Relaxed structures from a DFT study of interstitial O in a stack of amorphous Al2O3 between TaN(001) electrodes with 4.8 more O per nm²

They can include metastable forms and reference structures, such as a clean host or a free molecule. Learned potentials proposed many of the starting structures, and made any amorphous part.

A periodic cell (Al74N65O124Ta65), relaxed in r2SCAN:
328
Lattice="11.2093 0 0 0 11.2093 0 0.498 0.6534 28.3626" pbc="T T T"
N 3.875 5.351 0.044
N 8.25 6.109 0.009
N 5.552 7.919 0.05
Ta 0.937 9.15 0.024
N 0.62 0.145 0.063
Ta 2.845 0.544 0.09
N 9.153 1.907 0.134
N 2.339 2.748 0.092
N 6.596 3.633 0.092
Ta 7.708 8.307 0.068
N 3.083 9.62 0.074
Ta 5.256 10.152 0.125
N 7.441 10.551 0.163
Ta 9.654 10.89 0.185
Ta 1.241 7.185 1.836
N 1.624 4.967 1.997
N 5.971 5.755 2.03
N 10.351 6.607 2.038
Ta 4.86 0.9 2.143
N 0.273 2.318 2.085
N 3.5 7.49 2.128
Ta 10.099 8.854 2.076
Ta 0.377 0.196 2.188
N 2.626 0.69 2.218
N 7.031 1.522 2.201
N 4.549 3.121 2.157
N 8.674 4.056 2.19
Ta 10.793 4.352 2.168
Ta 3.796 5.241 2.248
Ta 8.195 6.247 2.216
Ta 5.811 7.869 2.189
Ta 3.022 9.687 2.24
Ta 9.28 1.9 2.3
Ta 2.406 2.936 2.275
Ta 6.572 3.78 2.292
N 7.977 8.446 2.319
Ta 7.242 10.518 2.325
N 0.949 9.328 2.369
N 5.147 9.901 2.396
N 9.433 10.937 2.401
N 1.245 7.081 3.87
Ta 1.652 4.922 4.209
Ta 3.468 7.348 4.214
Ta 11.205 2.283 4.302
N 10.793 4.506 4.343
Ta 6.362 5.818 4.29
Ta 2.681 0.438 4.352
Ta 6.899 1.303 4.419
N 8.957 2.044 4.411
N 2.168 2.583 4.397
Ta 4.24 3.314 4.378
N 6.515 3.53 4.435
N 4.406 5.386 4.36
Ta 7.776 8.339 4.447
N 10.041 8.837 4.422
N 3.253 9.496 4.429
N 4.761 1.062 4.467
N 8.541 6.383 4.46
N 5.619 7.916 4.545
N 7.635 10.46 4.46
Ta 9.716 11.12 4.537
N 0.619 11.275 4.506
Ta 8.634 4.233 4.553
Ta 1.053 9.06 4.646
Ta 5.4 10.096 4.569
Ta 10.598 6.712 4.743
O 2.558 6.134 5.497
Ta 9.284 1.783 6.538
N 0.13 2.476 6.533
Ta 2.232 3.014 6.479
N 2.673 0.628 6.641
N 7.103 1.576 6.559
N 4.468 3.181 6.557
Ta 6.667 3.787 6.607
Ta 11.082 4.613 6.569
N 6.068 5.873 6.625
Ta 2.945 9.548 6.581
Ta 7.236 10.559 6.578
N 8.918 3.997 6.664
Ta 3.981 5.3 6.662
Ta 8.184 6.108 6.666
N 7.931 8.379 6.688
Ta 10.128 8.747 6.652
N 9.471 10.813 6.67
Ta 0.463 0.277 6.814
Ta 4.929 1.082 6.823
Ta 1.381 7.108 6.821
N 5.053 10.126 6.763
N 10.346 6.644 6.931
Ta 5.731 8.049 6.879
N 0.893 9.296 6.882
N 3.591 7.556 6.998
N 1.901 4.943 7.31
N 9.102 1.894 8.703
N 2.247 2.754 8.706
N 7.407 10.579 8.742
Ta 6.812 1.499 8.751
Ta 4.456 3.208 8.796
Ta 8.641 4.034 8.836
N 10.794 4.429 8.785
N 4.175 5.4 8.795
N 9.999 8.817 8.846
N 3.035 9.648 8.813
Ta 9.696 11.09 8.794
Ta 11.336 2.212 8.854
N 6.542 3.664 8.855
N 8.177 6.219 8.88
N 1.334 7.147 8.948
Ta 5.266 9.963 8.945
Ta 2.515 0.652 8.95
N 4.689 0.946 8.993
Ta 7.728 8.463 9.005
Ta 10.381 6.637 9.121
Ta 3.746 7.591 9.084
N 0.533 11.299 9.065
Ta 1.446 5.08 9.175
N 5.774 7.797 9.19
Ta 0.905 9.219 9.195
Ta 6.149 5.645 9.46
O 8.802 3.917 10.735
O 6.617 1.356 10.777
O 11.303 2.305 10.786
O 4.196 2.977 10.83
O 2.768 0.725 10.891
O 3.349 7.22 10.86
O 7.987 8.775 10.868
O 9.674 11.17 10.893
Al 4.718 1.049 10.985
O 10.556 6.39 11.008
O 0.869 9.19 10.997
O 4.993 10.29 10.963
O 1.776 4.846 11.115
O 6.154 5.302 11.245
Al 8.881 9.889 11.837
Al 10.681 1.096 11.852
Al 2.942 3.692 11.879
Al 7.726 1.591 12.118
Al 0.617 5.905 12.102
Al 9.616 3.885 12.259
Al 4.301 9.625 12.442
Al 3.302 6.793 12.522
O 9.391 2.133 12.611
Al 2.476 0.724 12.77
O 4.439 0.996 12.77
Al 6.713 4.666 12.821
Al 0.942 9.174 12.771
O 10.165 9.209 12.84
O 2.634 9.983 12.819
O 7.904 11.119 12.79
O 6.643 2.823 12.896
O 3.534 5.054 12.939
O 1.544 7.227 12.852
O 2.146 2.573 12.971
O 11.165 4.504 13.024
O 4.556 7.911 12.988
O 0.586 11.488 13
O 8.463 4.851 13.193
O 7.035 7.017 13.257
Al 5.471 1.912 13.885
Al 6.074 8.315 13.926
Al 8.453 6.409 14.018
O 5.208 9.965 14.014
O 5.781 4.842 14.327
Al 0.719 3.567 14.387
O 10.044 7.073 14.459
Al 4.01 4.526 14.603
Al 9.941 8.973 14.593
O 7.88 9.122 14.553
Al 7.918 10.979 14.565
O 0.604 9.289 14.681
O 2.676 0.419 14.786
O 6.653 1.02 14.883
O 4.279 2.729 14.872
Al 0.409 11.45 14.894
O 9.718 11.04 14.978
O 0.753 1.987 15.092
O 2.265 4.111 15.207
Al 3.91 10.393 15.198
Al 2.618 2.145 15.48
O 10.633 4.218 15.612
Al 6.066 6.018 15.609
O 4.006 6.119 15.611
O 7.842 6.246 15.639
Al 10.77 5.977 15.699
O 5.838 7.883 15.688
O 1.251 6.515 15.807
O 3.156 8.862 15.792
Al 1.483 8.314 15.894
Al 7.669 8.774 16.339
O 9.588 9.002 16.476
Al 6.333 0.698 16.614
O 7.649 10.644 16.582
O 4.791 11.027 16.628
Al 2.54 5.342 16.662
Al 4.245 7.736 16.661
O 0.351 11.121 16.701
Al 9.699 11.008 16.911
Al 9.72 3.429 16.987
O 8.117 4.071 17.076
O 2.529 1.863 17.248
O 9.925 6.329 17.192
O 9.621 1.682 17.263
O 3.955 4.252 17.343
O 6.089 5.482 17.288
Al 8.086 5.912 17.492
O 0.838 8.382 17.54
O 6.292 2.046 17.594
O 7.58 7.699 17.704
Al 10.331 7.943 17.726
Al 6.535 3.708 17.84
O 1.526 4.314 17.774
Al 1.536 0.492 17.902
O 3.136 6.831 17.88
O 4.948 8.778 18.01
Al 4.29 10.431 18.285
Al 2.961 3.245 18.417
O 2.592 10.427 18.358
O 10.185 3.893 18.686
Al 4.655 5.352 18.683
O 9.577 10.887 18.766
Al 1.833 7.667 18.873
Al 6.333 8.071 18.89
Al 9.985 1.428 19.003
Al 0.484 4.72 19.066
O 0.545 1.294 19.234
O 8.062 5.49 19.278
O 0.584 6.434 19.34
O 9.858 8.217 19.325
O 5.825 4.138 19.404
O 5.573 6.689 19.575
O 3.3 4.647 19.697
O 7.238 9.315 19.661
O 5.095 11.168 19.665
O 3.075 2.001 19.863
Al 8.989 9.666 20.016
Al 9.006 4.24 20.165
O 9.196 2.3 20.357
O 1.55 8.418 20.443
O 0.926 3.794 20.524
Al 6.583 5.484 20.532
Al 1.437 2.091 20.551
Al 11.018 7.631 20.599
Al 6.435 10.512 20.751
Al 4.36 1.163 20.992
O 8.164 10.973 21.072
O 10.051 5.33 21.25
O 7.597 4.237 21.374
Al 3.65 4.35 21.374
O 9.977 9.017 21.476
Al 8.696 1.273 21.712
O 4.953 5.497 21.703
O 5.905 0.661 21.838
O 7.634 6.825 21.779
O 5.851 9.146 21.842
Al 0.584 4.906 21.975
O 3.514 11.055 21.959
O 4.224 2.784 22.055
O 0.575 6.825 22.08
O 1.368 1.436 22.156
Al 1.741 8.19 22.309
O 10.141 0.601 22.524
O 2.341 4.919 22.518
Al 9.034 6.084 22.55
O 3.517 8.143 22.576
O 1.057 9.853 22.648
Al 10.504 10.071 22.726
Al 6.847 8.005 22.808
Al 4.437 9.733 22.796
O 7.698 2.054 22.945
O 11.106 3.549 22.949
Al 4.352 6.597 22.928
Al 7.422 3.778 23.035
Al 2.092 11.224 22.994
Al 11.17 1.848 23.299
Al 6.487 0.773 23.515
O 8.743 4.734 23.686
Al 4.52 3.021 23.818
O 5.813 7.003 23.81
O 9.757 7.166 23.791
O 5.962 4.107 23.952
O 7.761 8.822 24.036
O 5.587 10.331 24.072
O 1.567 7.835 24.294
O 3.16 10.32 24.331
O 5.118 1.507 24.418
O 3.858 5.697 24.367
O 1.043 0.81 24.512
O 2.859 3.151 24.519
Al 10.199 4.078 24.541
Al 2.281 4.892 24.482
O 0.453 5.244 24.538
O 10.297 9.773 24.463
O 9.954 2.296 24.62
Al 11.305 6.942 24.652
O 7.767 11.415 24.67
Al 5.526 5.541 25.05
Al 9.192 8.404 25.052
Al 2.481 8.931 25.32
Al 6.967 9.921 25.275
Al 4.491 11.287 25.328
Al 8.844 1.302 25.517
Al 11.269 10.779 25.53
Al 2.055 1.986 25.553
O 10.508 7.544 26.135
O 9.499 4.526 26.2
O 4.988 4.175 26.315
O 2.256 5.291 26.274
O 6.499 6.33 26.317
O 3.83 8.364 26.259
O 1.335 9.886 26.293
O 3.277 1.02 26.351
O 0.836 2.819 26.428
O 8.153 9.095 26.409
O 7.71 2.179 26.49
O 5.736 10.664 26.465
O 10.063 11.61 26.461
N 1.737 7.623 27.926
Ta 9.273 4.622 27.974
Ta 4.909 3.913 28.096
Ta 2.212 5.514 28.055
Ta 6.669 6.495 28.142
N 5.351 1.781 28.248
Ta 10.883 7.463 28.18
Ta 3.822 8.098 28.156
Ta 7.392 2.088 28.312
Ta 0.55 2.961 28.295
N 11.273 5.152 28.338
N 10.383 9.454 28.256

A periodic cell (Al74N65O124Ta65), relaxed in r2SCAN:
328
Lattice="11.2093 0 0 0 11.2093 0 0.498 0.6534 28.3626" pbc="T T T"
N 10.793 4.518 0.042
Ta 5.219 10.014 0.033
N 0.592 0.162 0.055
Ta 2.766 0.42 0.105
N 4.844 1.04 0.056
N 9.146 1.902 0.146
N 2.305 2.738 0.073
N 6.625 3.614 0.076
Ta 0.886 9.165 0.115
N 7.392 10.591 0.115
Ta 9.639 10.917 0.184
Ta 5.701 8.013 1.927
N 4.505 3.259 1.955
N 1.696 5.018 1.987
N 6.079 5.783 2.021
Ta 8.322 6.34 2.031
N 0.249 2.224 2.091
Ta 3.806 5.217 2.107
Ta 1.293 7.218 2.083
N 3.5 7.447 2.072
Ta 3.248 9.673 2.06
Ta 0.38 0.068 2.204
N 2.602 0.63 2.249
N 7.014 1.462 2.247
Ta 2.33 2.861 2.239
N 8.717 4.149 2.169
Ta 10.118 8.837 2.209
Ta 7.321 10.375 2.223
Ta 4.79 1.164 2.334
Ta 9.255 2.004 2.33
Ta 6.642 3.691 2.31
Ta 10.867 4.366 2.275
N 10.471 6.606 2.299
N 7.942 8.393 2.344
N 1.115 9.323 2.405
N 5.274 10.198 2.401
N 9.421 10.983 2.358
N 5.678 7.962 3.95
Ta 4.291 3.098 4.245
Ta 1.869 4.787 4.179
N 3.962 5.251 4.15
Ta 6.187 5.817 4.188
Ta 11.18 2.313 4.303
N 8.424 6.319 4.339
N 1.591 6.974 4.324
N 3.138 9.679 4.324
Ta 2.765 0.655 4.35
N 9.912 8.896 4.44
N 7.462 10.405 4.424
N 0.563 0.135 4.511
Ta 6.946 1.339 4.534
N 8.983 2.101 4.494
N 6.406 3.5 4.464
Ta 8.487 4.227 4.47
N 10.787 4.537 4.467
Ta 9.578 11.123 4.492
N 4.857 0.89 4.606
N 2.132 2.677 4.57
Ta 10.59 6.769 4.575
Ta 0.967 9.113 4.579
Ta 3.579 7.587 4.69
Ta 7.678 8.253 4.691
Ta 5.303 9.922 4.73
O 5.036 6.568 5.648
N 11.26 2.504 6.518
N 4.375 3.186 6.49
N 1.962 4.976 6.474
N 7.06 1.691 6.639
Ta 9.223 1.81 6.627
Ta 6.494 3.883 6.565
Ta 11.007 4.648 6.632
Ta 8.119 6.226 6.602
Ta 1.222 7.041 6.626
Ta 10.081 8.72 6.618
Ta 3.011 9.61 6.591
Ta 7.257 10.631 6.643
N 9.479 10.826 6.637
N 2.679 0.606 6.68
N 8.728 4.075 6.67
Ta 0.425 0.324 6.774
Ta 4.941 1.092 6.849
Ta 2.213 2.807 6.787
N 10.244 6.629 6.84
N 0.898 9.316 6.813
Ta 4.071 5.295 6.894
N 3.355 7.501 6.891
Ta 5.746 7.926 6.9
N 7.846 8.445 6.93
N 5.116 10.06 6.937
N 6.247 5.812 7.425
Ta 6.847 1.458 8.811
N 9.093 1.975 8.781
Ta 4.429 3.175 8.828
N 6.551 3.642 8.85
N 10.796 4.513 8.762
Ta 1.785 4.796 8.784
N 1.317 7.04 8.827
N 9.998 8.822 8.837
N 3.026 9.689 8.823
N 7.422 10.547 8.818
Ta 9.671 11.13 8.773
Ta 11.321 2.364 8.909
Ta 8.614 4.082 8.942
Ta 2.469 0.717 8.98
N 2.256 2.772 9.024
N 3.997 5.364 8.953
N 8.307 6.246 8.992
Ta 3.394 7.585 9.046
Ta 5.32 10.129 9.042
N 0.515 11.332 9.005
N 4.693 0.991 9.058
Ta 10.446 6.685 9.105
N 5.67 7.984 9.076
Ta 7.873 8.334 9.15
Ta 0.925 9.171 9.164
Ta 6.109 5.851 9.466
O 6.622 1.363 10.829
O 11.256 2.362 10.819
O 8.817 3.975 10.785
O 2.772 0.725 10.937
O 4.24 2.989 10.912
O 1.789 4.878 10.922
O 3.374 7.373 10.858
O 8.026 8.781 10.949
O 9.689 11.193 10.9
O 10.582 6.449 10.956
O 0.871 9.197 10.962
O 4.996 10.302 11.002
Al 4.689 1.142 11.052
O 6.197 5.299 11.246
Al 2.884 3.741 11.797
Al 10.672 1.125 11.87
Al 0.686 5.866 11.939
Al 8.923 9.934 11.882
Al 7.722 1.592 12.175
Al 9.629 3.907 12.318
Al 3.297 6.819 12.503
Al 4.275 9.632 12.471
O 9.382 2.155 12.639
Al 2.454 0.749 12.787
O 4.421 1.002 12.823
Al 6.712 4.65 12.804
O 1.534 7.221 12.775
Al 0.946 9.115 12.752
O 10.2 9.22 12.847
O 2.607 9.979 12.832
O 7.926 11.128 12.828
O 2.103 2.636 12.95
O 6.649 2.817 12.942
O 3.467 5.085 12.904
O 0.582 0.337 13.013
O 11.2 4.536 12.968
O 4.55 7.917 13.002
O 8.456 4.866 13.216
O 7.059 7.085 13.235
Al 5.464 1.922 13.924
Al 6.073 8.332 13.939
Al 8.445 6.439 14.014
O 5.195 9.973 14.027
Al 0.776 3.561 14.308
O 5.751 4.881 14.283
O 10.035 7.094 14.467
Al 3.985 4.55 14.56
Al 9.961 8.985 14.607
O 7.892 9.139 14.574
Al 7.929 10.986 14.607
O 0.618 9.281 14.68
O 2.664 0.434 14.8
O 6.651 1.02 14.907
O 4.271 2.755 14.886
Al 0.435 11.471 14.902
O 9.736 11.04 14.991
O 0.771 2.011 15.103
O 2.269 4.127 15.202
Al 3.902 10.407 15.213
Al 2.619 2.168 15.517
O 10.64 4.218 15.558
Al 6.049 6.016 15.602
O 4.001 6.122 15.609
O 7.824 6.248 15.627
Al 10.78 5.974 15.667
O 5.831 7.883 15.689
O 1.257 6.524 15.8
O 3.157 8.873 15.803
Al 1.487 8.319 15.902
Al 7.69 8.78 16.352
O 9.601 9.007 16.492
Al 6.336 0.698 16.64
O 7.656 10.649 16.598
O 4.787 11.039 16.639
Al 2.541 5.342 16.656
Al 4.245 7.739 16.661
O 0.371 11.126 16.705
Al 9.734 3.433 16.948
Al 9.724 11.011 16.922
O 8.124 4.066 17.052
O 9.635 1.686 17.243
O 9.929 6.316 17.17
O 2.536 1.866 17.271
O 6.089 5.472 17.28
O 3.947 4.256 17.351
Al 8.087 5.905 17.47
O 0.843 8.382 17.545
O 6.307 2.047 17.617
O 7.584 7.691 17.702
Al 10.341 7.923 17.725
Al 6.547 3.713 17.845
O 1.522 4.319 17.77
Al 1.542 0.496 17.919
O 3.141 6.832 17.883
O 4.95 8.779 18.01
Al 4.284 10.427 18.288
Al 2.956 3.258 18.431
O 2.588 10.424 18.372
O 10.187 3.871 18.671
Al 4.651 5.355 18.678
O 9.587 10.91 18.772
Al 1.836 7.662 18.875
Al 6.338 8.074 18.885
Al 9.992 1.462 18.989
Al 0.473 4.719 19.058
O 0.548 1.303 19.241
O 8.061 5.474 19.257
O 0.568 6.437 19.324
O 9.854 8.225 19.316
O 5.815 4.14 19.401
O 5.58 6.691 19.568
O 7.242 9.331 19.638
O 3.292 4.659 19.702
O 5.086 11.17 19.66
O 3.071 2.007 19.872
Al 8.992 9.679 20.007
Al 9.001 4.233 20.159
O 9.195 2.305 20.355
O 1.549 8.411 20.444
O 0.924 3.798 20.521
Al 6.581 5.478 20.52
Al 1.435 2.095 20.561
Al 11.014 7.642 20.587
Al 6.433 10.521 20.734
Al 4.351 1.172 20.989
O 8.16 10.97 21.075
O 10.042 5.31 21.249
O 7.587 4.231 21.355
Al 3.64 4.364 21.378
O 9.978 9.02 21.471
Al 8.699 1.272 21.703
O 4.948 5.507 21.7
O 5.904 0.682 21.81
O 7.652 6.819 21.776
O 5.841 9.136 21.806
Al 0.576 4.909 21.969
O 3.511 11.057 21.964
O 4.197 2.795 22.062
O 0.548 6.819 22.058
O 1.369 1.435 22.166
Al 1.716 8.175 22.317
O 10.142 0.602 22.521
O 2.332 4.943 22.522
Al 9.055 6.093 22.56
O 3.496 8.138 22.579
O 1.054 9.85 22.645
Al 10.502 10.073 22.724
Al 6.844 8.001 22.78
Al 4.43 9.716 22.763
O 7.701 2.059 22.929
Al 4.342 6.599 22.928
O 11.112 3.545 22.952
Al 7.427 3.78 23.013
Al 2.088 11.218 22.997
Al 11.169 1.843 23.304
Al 6.472 0.794 23.485
O 8.746 4.73 23.678
Al 4.498 3.043 23.825
O 5.806 7.017 23.8
O 9.77 7.152 23.839
O 5.965 4.099 23.92
O 7.779 8.835 23.979
O 5.575 10.343 24.017
O 1.526 7.828 24.287
O 3.137 10.31 24.346
O 5.098 1.517 24.392
O 3.865 5.677 24.363
O 1.039 0.805 24.53
O 2.832 3.174 24.536
Al 10.198 4.071 24.53
Al 2.269 4.917 24.493
O 10.305 9.784 24.464
O 9.949 2.29 24.621
O 0.444 5.236 24.55
O 7.754 11.435 24.638
Al 11.295 6.927 24.746
Al 5.541 5.511 25.018
Al 9.199 8.416 25.042
Al 6.97 9.929 25.207
Al 2.425 8.931 25.316
Al 4.467 11.297 25.287
Al 8.833 1.295 25.504
Al 2.047 1.996 25.566
Al 11.267 10.773 25.553
O 9.531 4.511 26.201
O 10.526 7.571 26.212
O 3.729 8.226 26.209
O 3.277 1.025 26.34
O 4.962 4.103 26.257
O 2.212 5.407 26.291
O 6.577 6.192 26.26
O 8.174 9.149 26.337
O 0.819 2.824 26.444
O 1.291 9.841 26.352
O 5.724 10.667 26.386
O 7.694 2.177 26.485
O 10.055 11.62 26.472
Ta 4.871 3.857 28.043
Ta 9.297 4.626 27.97
N 6.069 8.478 28.038
Ta 2.228 5.527 28.085
Ta 6.665 6.405 28.096
Ta 4.04 8.19 28.07
N 8.7 6.756 28.193
N 3.53 10.19 28.218
Ta 7.387 2.166 28.296
Ta 0.555 2.999 28.304
N 4.402 6.02 28.3
Ta 10.72 7.427 28.319
N 1.783 7.66 28.328
Ta 8.178 9.024 28.36
N 10.368 9.485 28.352

A periodic cell (Al74N65O124Ta65), relaxed in r2SCAN:
328
Lattice="11.2093 0 0 0 11.2093 0 0.498 0.6534 28.3626" pbc="T T T"
Ta 2.862 0.605 0.015
N 2.316 2.766 0.03
Ta 7.809 8.289 0.033
N 9.938 8.853 0.007
Ta 5.286 10.163 0.01
N 0.629 0.139 0.092
N 9.152 1.94 0.108
N 6.61 3.648 0.075
N 10.84 4.488 0.068
N 3.949 5.35 0.057
Ta 0.964 9.117 0.14
N 3.12 9.613 0.079
N 7.444 10.519 0.122
Ta 9.677 11.012 0.183
Ta 4.853 0.976 1.946
N 4.5 3.164 1.928
Ta 8.336 6.274 1.978
N 2.656 0.583 2.124
N 0.273 2.379 2.072
N 1.726 4.966 2.116
Ta 1.318 7.207 2.093
Ta 5.896 7.932 2.067
Ta 10.107 8.768 2.147
N 5.068 9.99 2.136
Ta 0.382 0.249 2.228
N 7.057 1.489 2.194
Ta 2.399 2.833 2.21
N 8.687 4.058 2.176
N 6.125 5.806 2.16
N 3.581 7.462 2.22
Ta 2.97 9.472 2.211
Ta 9.294 1.907 2.295
Ta 6.549 3.72 2.285
Ta 10.81 4.386 2.264
Ta 3.903 5.296 2.298
N 10.471 6.597 2.341
Ta 7.269 10.443 2.302
N 8.017 8.383 2.41
N 0.89 9.366 2.436
N 9.453 10.886 2.359
N 4.708 1.311 4.028
Ta 2.693 0.806 4.19
Ta 4.296 3.332 4.175
Ta 5.369 9.869 4.192
Ta 11.221 2.307 4.309
Ta 1.947 4.898 4.33
N 8.375 6.282 4.261
N 1.397 6.996 4.347
Ta 6.844 1.246 4.362
N 6.484 3.419 4.432
Ta 8.562 4.181 4.443
N 5.676 7.798 4.353
N 10.091 8.847 4.445
N 3.244 9.919 4.372
N 0.665 0.132 4.504
N 8.935 1.972 4.46
N 2.157 2.816 4.528
N 10.846 4.52 4.467
N 4.035 5.537 4.513
Ta 6.232 5.687 4.48
N 7.692 10.41 4.475
Ta 9.731 11.089 4.476
Ta 3.489 7.638 4.578
Ta 7.813 8.294 4.632
Ta 1.171 9.17 4.626
Ta 10.483 6.689 4.655
O 5.712 11.237 5.534
N 4.44 3.059 6.387
N 1.887 4.981 6.55
Ta 9.272 1.816 6.611
N 0.199 2.421 6.553
Ta 6.472 3.717 6.559
N 8.705 4.035 6.629
Ta 8.191 6.226 6.565
Ta 1.232 7.125 6.607
Ta 5.666 8.046 6.625
Ta 10.129 8.653 6.634
Ta 3.104 9.616 6.619
N 9.442 10.804 6.623
Ta 0.422 0.297 6.723
N 2.7 0.603 6.656
N 7.118 1.593 6.654
Ta 10.934 4.458 6.739
Ta 4.097 5.206 6.651
Ta 7.202 10.484 6.665
Ta 2.354 2.813 6.812
N 6.121 5.883 6.8
N 3.492 7.404 6.752
N 0.958 9.344 6.827
N 10.318 6.516 6.891
N 7.886 8.412 6.861
Ta 4.859 1.067 7.032
N 5.079 10.002 7.33
Ta 9.68 11.091 8.748
Ta 6.785 1.52 8.847
N 9.099 1.907 8.795
Ta 4.357 3.203 8.806
N 6.549 3.683 8.793
Ta 1.675 4.799 8.786
N 4.035 5.349 8.789
N 8.22 6.2 8.847
N 1.359 7.031 8.822
N 9.984 8.806 8.82
N 7.418 10.572 8.801
Ta 11.307 2.335 8.945
Ta 8.78 3.992 8.901
N 10.806 4.481 8.942
N 3.024 9.598 8.861
N 0.531 11.338 8.94
Ta 2.532 0.681 8.999
N 2.198 2.751 9.025
Ta 3.471 7.496 8.959
N 5.673 7.787 8.973
N 4.695 0.921 9.14
Ta 10.465 6.698 9.078
Ta 7.794 8.363 9.077
Ta 0.938 9.126 9.154
Ta 6.147 5.662 9.342
Ta 5.433 9.89 9.266
O 11.245 2.318 10.84
O 8.725 3.929 10.785
O 3.425 7.282 10.779
O 6.587 1.366 10.862
O 4.196 3.015 10.906
O 1.765 4.892 10.917
O 10.537 6.462 10.947
O 8.015 8.733 10.902
O 9.689 11.153 10.883
O 2.744 0.718 10.966
O 0.861 9.208 10.953
Al 4.654 1.171 11.073
O 6.169 5.362 11.142
O 4.973 10.269 11.121
Al 2.842 3.746 11.797
Al 8.895 9.903 11.85
Al 10.628 1.092 11.884
Al 0.638 5.872 11.925
Al 7.691 1.616 12.195
Al 9.585 3.906 12.295
Al 3.269 6.806 12.438
O 9.357 2.15 12.648
Al 4.214 9.624 12.551
O 1.516 7.224 12.731
Al 0.912 9.109 12.744
Al 2.422 0.756 12.807
O 4.394 1.035 12.841
Al 6.68 4.734 12.762
O 10.169 9.209 12.839
O 7.91 11.12 12.805
O 6.616 2.872 12.926
O 11.163 4.532 12.95
O 3.443 5.085 12.891
O 2.555 9.986 12.863
O 0.549 0.338 13.032
O 2.066 2.646 12.958
O 4.495 7.905 13.012
O 8.428 4.889 13.187
O 7.008 7.047 13.219
Al 5.446 1.965 13.924
Al 6.033 8.31 13.939
Al 8.421 6.444 14.009
O 5.16 9.96 14.067
Al 0.751 3.561 14.292
O 5.718 4.909 14.255
O 10.012 7.09 14.46
Al 3.955 4.566 14.55
Al 9.943 8.977 14.601
O 7.859 9.118 14.555
Al 7.901 10.972 14.585
O 0.588 9.264 14.676
O 2.652 0.453 14.811
O 6.636 1.03 14.884
O 4.253 2.78 14.898
Al 0.393 11.484 14.906
O 9.707 11.035 14.985
O 0.745 2.019 15.11
O 2.243 4.135 15.197
Al 3.874 10.424 15.248
Al 2.598 2.185 15.522
O 10.621 4.221 15.549
Al 6.023 6.006 15.606
O 3.983 6.12 15.62
O 7.8 6.251 15.62
Al 10.764 5.974 15.663
O 5.81 7.873 15.693
O 1.239 6.527 15.797
O 3.134 8.882 15.818
Al 1.465 8.32 15.902
Al 7.661 8.768 16.34
O 9.573 9.003 16.483
Al 6.327 0.704 16.623
O 7.63 10.64 16.574
Al 2.525 5.345 16.66
Al 4.223 7.743 16.668
O 0.348 11.122 16.701
O 4.775 11.055 16.656
Al 9.727 3.429 16.941
Al 9.697 11.005 16.917
O 8.12 4.067 17.042
O 9.619 1.682 17.238
O 9.912 6.317 17.166
O 2.515 1.872 17.275
O 6.081 5.457 17.28
O 3.93 4.257 17.355
Al 8.076 5.902 17.466
O 0.819 8.384 17.545
O 6.317 2.045 17.61
O 7.57 7.686 17.7
Al 10.317 7.925 17.722
Al 6.554 3.707 17.85
O 1.508 4.321 17.771
Al 1.525 0.494 17.912
O 3.12 6.838 17.883
O 4.94 8.783 18.014
Al 4.277 10.432 18.3
Al 2.943 3.26 18.436
O 2.579 10.429 18.366
O 10.177 3.861 18.668
Al 4.65 5.342 18.681
O 9.571 10.906 18.766
Al 1.816 7.662 18.87
Al 6.328 8.074 18.887
Al 9.982 1.459 18.985
Al 0.459 4.716 19.059
O 0.537 1.297 19.238
O 8.054 5.462 19.255
O 0.556 6.432 19.327
O 9.844 8.22 19.32
O 5.814 4.128 19.404
O 5.578 6.683 19.564
O 7.238 9.332 19.633
O 3.29 4.657 19.707
O 5.085 11.174 19.668
O 3.072 2.009 19.876
Al 8.988 9.676 20.01
Al 8.999 4.228 20.163
O 9.193 2.3 20.358
O 1.536 8.412 20.439
O 0.92 3.79 20.515
Al 6.58 5.47 20.523
Al 1.432 2.088 20.555
Al 11.007 7.635 20.591
Al 6.436 10.522 20.735
Al 4.359 1.175 20.997
O 8.162 10.966 21.076
O 10.048 5.306 21.246
O 7.589 4.227 21.364
Al 3.648 4.353 21.38
O 9.974 9.015 21.476
Al 8.701 1.267 21.707
O 4.958 5.497 21.695
O 5.914 0.681 21.816
O 7.663 6.817 21.778
O 5.853 9.134 21.803
Al 0.59 4.903 21.965
O 3.518 11.056 21.963
O 4.215 2.79 22.068
O 0.559 6.813 22.063
O 1.371 1.425 22.158
Al 1.726 8.171 22.307
O 10.144 0.592 22.521
O 2.343 4.932 22.519
O 3.505 8.137 22.55
Al 9.065 6.087 22.563
O 1.056 9.837 22.646
Al 10.502 10.062 22.736
Al 6.861 8.005 22.779
Al 4.44 9.713 22.759
O 7.713 2.056 22.943
Al 4.353 6.603 22.908
O 11.132 3.548 22.955
Al 7.435 3.78 23.029
Al 2.089 11.205 22.988
Al 11.174 1.838 23.294
Al 6.495 0.781 23.494
O 8.762 4.725 23.683
Al 4.528 3.039 23.829
O 5.808 7.03 23.788
O 9.79 7.144 23.835
O 5.971 4.123 23.929
O 7.798 8.816 23.994
O 5.599 10.336 24.009
O 1.564 7.819 24.299
O 3.164 10.281 24.328
O 5.126 1.512 24.401
O 3.859 5.72 24.356
O 1.05 0.784 24.512
O 2.863 3.181 24.541
Al 10.217 4.069 24.542
Al 2.289 4.922 24.5
O 10.32 9.769 24.479
O 9.977 2.286 24.612
O 0.473 5.231 24.572
O 7.775 11.411 24.648
Al 11.318 6.924 24.739
Al 5.528 5.549 25.033
Al 9.217 8.395 25.063
Al 6.989 9.903 25.219
Al 2.46 8.924 25.326
Al 4.488 11.28 25.269
Al 8.862 1.288 25.494
Al 2.05 1.981 25.522
Al 11.294 10.746 25.57
O 9.553 4.526 26.205
O 10.547 7.565 26.201
O 3.258 0.984 26.291
O 4.977 4.202 26.26
O 2.266 5.422 26.312
O 6.499 6.341 26.284
O 3.769 8.286 26.29
O 0.836 2.814 26.415
O 8.174 9.106 26.369
O 1.345 9.84 26.362
O 5.715 10.601 26.38
O 7.758 2.196 26.456
O 10.088 11.618 26.472
N 5.392 1.755 28.03
Ta 4.916 3.822 28.036
Ta 9.289 4.663 27.974
Ta 2.318 5.608 28.094
Ta 6.674 6.476 28.111
N 8.705 6.744 28.107
Ta 3.931 8.117 28.146
Ta 7.434 2.071 28.285
Ta 0.538 2.926 28.267
Ta 10.726 7.352 28.31
N 1.776 7.63 28.286
N 6.052 8.544 28.338
